Relaxed structures: amorphous Sn56Ge29In15 oxide

A learned potential made each cell by melting and quenching, and DFT then relaxed it at 0 K.

A cell of the glass, with its volume free (Ge10In6O67Sn19), relaxed in r2SCAN+rVV10:
102
Lattice="10.9056 0 0 0 10.9056 0 0 0 10.9056" pbc="T T T"
O 9.107 4.215 0.005
O 9.063 1.295 0.093
O 10.172 6.446 0.075
O 6.665 1.995 0.601
Sn 2.052 2.423 0.608
O 2.459 9.648 0.588
O 7.742 6.993 0.664
Sn 10.845 4.743 0.981
Sn 2.892 7.681 1.079
Sn 7.739 0.245 1.324
O 10.599 10.25 1.292
O 0.155 2.839 1.601
Sn 6.01 7.153 1.629
O 5.725 10.753 1.599
In 9.774 7.994 1.713
O 3.441 3.239 1.88
O 5.514 5.274 1.935
O 2.687 5.906 2.032
O 2.165 1.126 2.149
O 1.212 8.144 2.272
O 8.22 9.421 2.265
Sn 1.333 10.276 2.346
Ge 3.947 4.81 2.489
O 10.502 5.918 2.54
O 4.451 8.137 2.471
O 8.441 1.024 3.068
Sn 10.223 2.129 3.408
O 6.975 7.439 3.38
In 5.163 9.872 3.393
O 8.99 3.782 3.558
O 10.865 0.265 3.741
In 2.964 2.239 3.775
O 10.135 8.531 3.836
O 2.372 9.668 3.96
Sn 8.979 10.161 4.096
O 4.25 0.593 4.213
O 0.891 3.24 4.158
O 3.952 4.175 4.212
In 10.712 4.963 4.372
Sn 1.104 8.109 4.537
O 6.851 4.916 4.738
O 6.93 9.903 4.781
Ge 6.969 6.679 4.927
O 2.747 7.116 4.986
Ge 8.079 3.626 5.159
O 2.094 1.352 5.44
O 9.135 2.149 5.39
O 0.151 6.61 5.518
O 6.464 2.79 5.746
O 5.332 6.555 5.697
O 4.566 9.048 5.679
Sn 3.122 10.551 5.727
Sn 4.951 4.47 5.97
O 8.131 7.319 6.017
O 9.278 4.681 6.078
O 9.48 10.368 6.051
Ge 3.814 7.325 6.341
O 1.329 9.37 6.251
Ge 6.215 10.072 6.413
O 4.918 0.343 6.723
O 4.126 2.786 6.88
O 7.218 0.616 7.047
Sn 9.689 6.432 7.027
O 3.498 5.637 7.124
Sn 9.127 1.283 7.164
Ge 5.763 1.876 7.187
O 0.244 0.963 7.347
Sn 2.035 2.084 7.252
Ge 10.866 9.976 7.261
O 6.135 4.462 7.579
O 10.039 8.369 7.692
O 2.751 0.329 7.814
O 6.37 9.032 7.856
O 1.424 3.669 8.041
O 3.573 8.124 7.955
O 0.461 6.082 8.254
O 8.748 2.803 8.354
O 9.376 10.668 8.55
O 8.586 6.587 8.809
O 5.961 6.871 8.84
Sn 2.248 5.272 8.892
O 6.004 1.968 8.979
Ge 5.549 5.174 9.044
In 8.136 8.903 8.953
O 0.873 9.705 9.04
Ge 4.933 8.278 9.098
In 0.244 7.702 9.532
O 4.498 9.974 9.578
O 4.014 4.756 9.737
Sn 2.57 10.644 9.71
Sn 7.834 2.763 10.073
O 6.899 4.69 10.127
O 1.087 1.125 10.237
O 2.084 6.972 10.224
Sn 10.352 10.832 10.324
Ge 8.412 5.815 10.395
O 7.138 10.309 10.364
Sn 5.463 0.627 10.541
O 3.583 1.376 10.506
O 9.586 8.861 10.463
O 1.492 4.219 10.7
O 4.721 7.666 10.887

A cell of the glass, with its volume free (Ge10In4O64Sn19), relaxed in r2SCAN+rVV10:
97
Lattice="10.796 0 0 0 10.796 0 0 0 10.796" pbc="T T T"
Sn 8.906 8.733 0.023
Ge 5.425 8.788 0.014
O 3.307 5.451 0.052
O 8.308 5.046 0.234
O 4.491 2.084 0.447
O 1.189 1.424 0.645
O 0.097 4.233 0.953
O 5.911 5.864 1.192
O 8.756 10.326 1.276
Sn 10.625 0.148 1.381
O 6.915 2.848 1.506
O 9.561 7.489 1.488
O 2.995 10.247 1.528
O 2.69 3.416 1.596
Sn 4.028 6.636 1.583
Ge 0.967 2.929 1.778
O 5.208 8.558 1.853
Sn 7.711 4.826 2.1
O 5.725 0.469 2.243
O 2.25 6.97 2.412
Sn 0.46 7.648 2.402
Ge 4.44 10.104 2.438
O 10.548 1.813 2.607
O 0.434 9.649 2.828
O 4.292 5.185 2.988
O 9.267 4.231 3.086
O 7.414 6.542 3.248
Sn 6.093 2.072 3.338
Ge 3.047 3.962 3.368
O 1.246 3.845 3.494
O 6.628 3.996 3.814
O 7.968 1.474 3.949
O 4.118 2.624 3.854
O 2.045 1.009 4.004
O 10.497 6.739 4.042
O 4.126 10.008 4.148
Sn 9.598 2.653 4.173
Sn 5.828 5.722 4.431
O 4.787 7.361 4.461
Sn 8.626 7.487 4.591
O 7.092 9.167 4.603
Sn 0.762 10.454 4.697
O 2.905 5 5.099
O 9.601 9.193 5.058
Sn 3.625 1.019 5.243
O 5.75 1.103 5.17
Sn 8.241 10.696 5.244
O 10.078 0.93 5.252
In 0.748 5.242 5.251
O 1.751 8.938 5.39
Sn 5.264 8.957 5.494
O 10.055 3.835 5.674
O 7.565 6.173 5.783
O 5.211 5.211 6.374
O 1.971 0.617 6.559
O 4.249 2.618 6.602
O 1.749 3.511 6.666
Ge 3.457 4.23 6.655
O 4.243 10.264 6.67
O 10.419 6.376 6.752
O 6.221 8.165 7.036
O 7.641 0.287 7.091
In 8.867 4.746 7.097
In 6.123 1.86 7.176
Sn 2.393 9.389 7.217
O 7.987 2.846 7.359
Ge 6.149 6.472 7.35
O 3.256 7.65 7.461
O 0.391 8.781 7.862
Sn 1.601 2.037 7.979
O 10.71 0.957 8.239
O 3.378 4.747 8.345
O 7.423 5.652 8.264
Ge 10.666 6.927 8.453
Sn 8.67 1.327 8.628
O 10.091 5.001 8.822
O 5.262 6.569 8.942
O 3.324 1.922 9.013
O 2.011 10.356 9.022
Sn 3.202 6.638 9.148
Ge 0.158 10.073 9.062
O 9.262 7.51 9.294
O 9.117 10.244 9.312
O 6.746 1.51 9.377
O 1.261 6.736 9.483
O 1.299 3.34 9.563
O 5.63 3.955 9.915
O 9.359 2.488 10.105
Ge 10.432 3.88 10.104
Sn 6.703 5.766 10.143
O 5.124 10.285 10.092
Sn 3.396 3.576 10.238
In 3.262 0.392 10.536
O 6.981 8 10.54
Ge 6.141 2.457 10.742
O 3.879 7.872 10.68
O 0.246 9.478 10.78

A cell of the glass, with its volume free (Ge10In6O67Sn19), relaxed in r2SCAN+rVV10:
102
Lattice="11.0415 0 0 0 11.0415 0 0 0 11.0415" pbc="T T T"
O 3.991 1.757 0.053
O 7.966 8.604 0.506
O 10.576 3.688 0.662
Sn 2.223 0.887 0.804
O 6.141 6.583 0.759
O 10.78 8.607 0.819
O 7.081 3.038 0.947
Sn 8.636 4.251 1.006
Ge 7.413 1.339 1.098
O 2.51 6.229 1.394
Ge 7.426 7.342 1.617
O 0.515 0.293 1.654
O 3.591 10.805 1.818
O 6.18 0.366 1.883
O 8.959 1.059 1.9
O 8.665 6.072 1.977
O 2.02 2.434 2.116
Ge 0.07 9.715 2.127
In 10.961 2.676 2.506
O 9.074 3.641 2.876
Sn 3.53 6.031 2.981
O 9.572 9.852 3.037
O 5.46 5.414 3.084
O 1.333 9.012 3.118
O 7.193 8.085 3.206
O 0.449 4.609 3.277
O 4.165 7.903 3.264
O 4.633 2.342 3.409
Sn 3.232 9.722 3.419
Ge 8.965 0.528 3.693
Ge 2.906 2.401 3.708
Sn 5.754 0.82 3.864
Sn 9.627 5.298 3.9
O 3.069 4.256 3.965
O 10.484 1.348 4.095
O 7.551 1.519 4.135
O 2.524 0.619 4.225
O 10.176 7.254 4.153
O 5.136 10.039 4.206
O 2.057 6.431 4.507
Sn 8.708 8.523 4.511
Ge 1.476 4.706 4.842
Sn 6.084 4.753 4.794
O 1.544 2.759 4.96
O 7.983 5.033 5.037
In 5.453 8.037 4.962
In 1.038 8.105 5.191
O 8.593 10.453 5.193
O 2.928 9.222 5.375
O 0.218 10.032 5.529
Sn 0.872 0.927 5.56
O 10.81 4.956 5.567
O 4.974 6.152 5.78
O 7.372 7.712 5.794
O 5.133 0.922 5.862
O 5.245 3.545 6.122
O 9.652 8.471 6.553
Sn 3.975 10.492 6.631
O 2.023 4.773 6.702
Ge 9.805 10.302 6.722
O 5.303 8.972 6.912
O 2.301 0.736 7.046
O 10.389 0.936 6.971
O 0.781 7.247 7.246
In 4.036 5.006 7.257
Sn 5.529 2.064 7.492
Sn 0.127 5.322 7.469
Sn 8.217 7.59 7.648
O 9.084 5.761 7.685
O 7.514 2.114 7.859
O 8.401 10.236 7.905
O 10.413 3.508 7.998
O 3.012 9.392 8.098
O 0.249 9.864 8.309
O 4.807 0.43 8.414
O 6.45 4.552 8.365
O 4.079 3.17 8.465
Sn 8.381 3.951 8.506
Ge 0.452 8.158 8.73
Sn 4.678 8.352 8.719
O 6.653 7.382 8.831
Sn 1.842 10.963 8.826
O 4.124 6.379 8.984
Sn 8.473 0.736 9.152
O 9.738 7.951 9.323
O 0.459 5.36 9.455
O 9.159 2.49 9.876
Sn 0.23 3.296 9.878
O 1.643 7.904 9.916
O 1.119 1.49 10.003
Sn 6.15 5.721 10.007
Ge 3.872 3.265 10.234
O 8.159 5.078 10.284
O 2.231 3.875 10.39
O 9.588 10.705 10.429
O 6.971 0.685 10.511
In 2.271 6.041 10.488
O 5.14 8.95 10.479
O 2.689 10.52 10.518
Ge 9.456 9.021 10.779
O 4.833 4.518 10.903
In 4.962 10.862 11.005

A cell of the glass, with its volume free (Ge10In4O66Sn20), relaxed in r2SCAN+rVV10:
100
Lattice="10.8264 0 0 0 10.8264 0 0 0 10.8264" pbc="T T T"
Sn 6.56 3.229 0.082
Ge 3.249 9.352 0.094
O 9.554 4.101 0.632
O 4.857 2.498 0.696
Sn 5.138 6.333 0.694
O 2.289 7.886 0.738
O 7.066 9.651 0.696
Sn 0.126 10.766 0.695
Sn 3.208 3.474 1.02
O 10.492 8.852 0.98
O 1.31 4.024 1.086
O 6.56 4.909 1.289
O 3.709 10.438 1.37
O 8.69 6.821 1.486
Ge 7.388 8.063 1.557
O 3.62 5.403 1.667
O 0.292 6.283 1.686
Sn 7.548 0.589 1.772
O 7.402 2.615 1.962
O 9.505 0.468 2.092
O 5.97 7.348 2.301
Sn 10.669 4.262 2.406
O 1.119 0.053 2.514
O 2.886 2.212 2.484
Ge 2.895 0.491 2.642
Sn 2.132 6.725 2.565
Sn 10.141 7.826 2.717
O 8.307 8.913 2.873
O 0.048 2.471 3.106
Sn 7.187 4.221 3.137
O 3.635 7.819 3.153
O 6.692 0.157 3.452
O 9.074 4.668 3.595
O 1.414 4.999 3.604
Ge 10.528 0.879 3.658
O 1.012 7.977 3.655
O 3.659 0.02 4.11
O 6.153 5.419 4.305
Sn 4.933 6.972 4.263
O 6.222 2.927 4.388
O 9.254 7.17 4.496
O 10.061 9.973 4.462
O 3.669 5.407 4.855
O 9.088 1.495 4.976
Sn 8.297 8.87 4.963
O 0.86 0.839 5.147
Sn 7.045 1.191 5.101
O 6.37 8.135 5.104
O 3.131 2.983 5.184
Ge 2.04 4.518 5.257
In 9.819 5.407 5.557
O 0.415 3.74 5.667
Sn 4.904 3.986 5.68
In 2.952 0.895 5.753
Ge 0.193 10.081 6.029
O 7.287 10.233 6.032
O 1.302 6.033 6.087
O 4.127 7.801 6.112
O 1.788 9.406 6.345
O 8.702 3.747 6.415
Ge 5.553 8.911 6.524
Sn 10.142 2.327 6.633
O 5.967 1.978 6.662
O 9.632 8.93 6.682
O 4.696 10.423 6.729
O 6.09 4.872 6.981
Sn 2.276 7.511 6.968
O 3.493 4.282 7.253
O 9.077 6.248 7.271
O 10.719 0.443 7.361
O 3.105 1.323 7.813
Sn 7.239 3.537 7.773
Ge 9.791 7.647 7.929
O 6.219 8.136 7.938
O 8.532 1.892 8.068
Sn 5.059 0.891 8.276
O 0.348 2.827 8.348
O 0.685 7.921 8.294
O 2.947 6.67 8.678
In 1.361 0.911 8.838
Ge 3.575 5.014 8.808
O 6.932 10.609 8.763
O 5.902 2.564 9.06
Ge 8.375 0.657 9.292
O 7.719 4.378 9.593
O 9.185 7.725 9.591
O 4.484 10.265 9.621
O 10.703 5.624 9.7
Sn 6.142 8.966 9.719
O 2.575 3.903 9.836
O 9.769 10.644 9.832
O 4.949 5.106 9.936
Sn 0.429 3.716 10.138
O 1.715 10.022 10.163
In 0.632 7.525 10.404
Sn 8.772 5.86 10.487
O 7.695 1.434 10.738
O 0.821 1.685 10.722
O 6.895 7.214 10.654
O 4.571 8.114 10.697

A cell of the glass, with its volume free (Ge10In4O64Sn19), relaxed in r2SCAN+rVV10:
97
Lattice="10.6033 0 0 0 10.6033 0 0 0 10.6033" pbc="T T T"
O 4.297 4.043 0.009
Sn 1.986 7.891 0.124
O 1.802 9.969 0.118
Ge 0.023 10.484 0.099
O 5.295 1.616 0.408
O 7.028 9.664 0.407
In 3.398 0.669 0.472
O 9.048 6.125 0.538
Ge 0.019 5.069 0.616
O 3.811 7.307 0.607
Sn 8.341 8.042 0.672
Sn 5.354 8.471 0.657
O 1.342 3.715 0.919
O 6.351 5.267 0.891
O 9.23 3.719 1.008
Ge 7.936 4.821 1.559
O 10.37 0.418 1.757
Sn 4.973 3.053 1.809
O 3.112 2.147 1.968
O 6.688 7.709 1.988
O 4.534 9.818 1.995
O 1.349 8.074 2.113
O 6.977 3.374 2.302
O 0.454 5.463 2.362
Ge 2.019 3.483 2.505
O 9.08 8.327 2.589
O 3.608 4.519 2.723
O 7.492 0.255 2.929
O 8.427 5.654 3.018
Sn 9.402 10.35 3.304
O 5.332 1.742 3.358
Sn 10.402 6.987 3.401
Ge 2.38 8.36 3.544
O 3.934 7.487 3.554
Sn 5.553 10.244 3.679
O 5.901 5.619 3.83
Sn 7.252 7.053 3.844
O 2.237 10.085 3.788
Sn 7.294 2.139 3.871
Ge 4.201 5.773 3.887
O 1.214 3.25 3.985
O 9.276 1.73 4.201
O 1.499 7.152 4.541
O 10.255 9.151 4.617
O 6.774 8.779 4.705
O 9.089 6.804 5.031
O 6.506 0.68 5.274
O 4.335 9.992 5.298
O 3.764 4.937 5.4
Ge 2.645 0.069 5.475
O 3.249 1.876 5.45
O 6.648 3.154 5.464
In 2.121 3.628 5.812
O 9.147 4.127 5.801
O 0.929 0.6 6.008
Sn 9.851 2.126 6.119
O 0.854 5.292 6.143
O 9.022 0.249 6.447
In 5.074 1.862 6.418
Ge 9.76 5.794 6.376
O 2.095 8.971 6.359
O 6.335 5.863 6.531
Sn 10.447 9.347 6.636
Sn 7.184 9.965 6.57
O 3.917 7.111 6.681
Sn 1.93 6.881 6.883
Sn 7.378 4.055 7.099
Ge 4.561 5.399 7.116
O 0.012 7.356 7.159
O 0.832 2.751 7.284
O 8.378 8.564 7.325
O 3.305 0.316 7.438
O 5.203 3.697 7.51
O 5.835 8.719 7.519
O 8.647 2.552 7.737
O 8.576 5.709 7.743
O 2.834 4.982 7.778
Sn 3.878 9.01 7.791
O 6.303 0.766 7.864
Sn 7.083 7.145 7.98
Sn 1.519 1.073 8.229
O 0.432 10.035 8.415
O 2.485 7.896 8.736
O 5.229 6.028 8.781
O 7.173 3.954 9.255
O 2.763 2.021 9.451
O 10.573 4.259 9.493
In 2.287 4.094 9.626
Sn 9.188 2.829 9.696
Sn 6.464 0.559 9.838
O 4.611 9.82 9.755
O 0.161 1.454 9.869
Ge 5.744 4.779 9.918
O 6.963 7.432 9.921
O 8.205 1.272 10.314
O 1.304 6.087 10.391
O 9.997 8.843 10.504
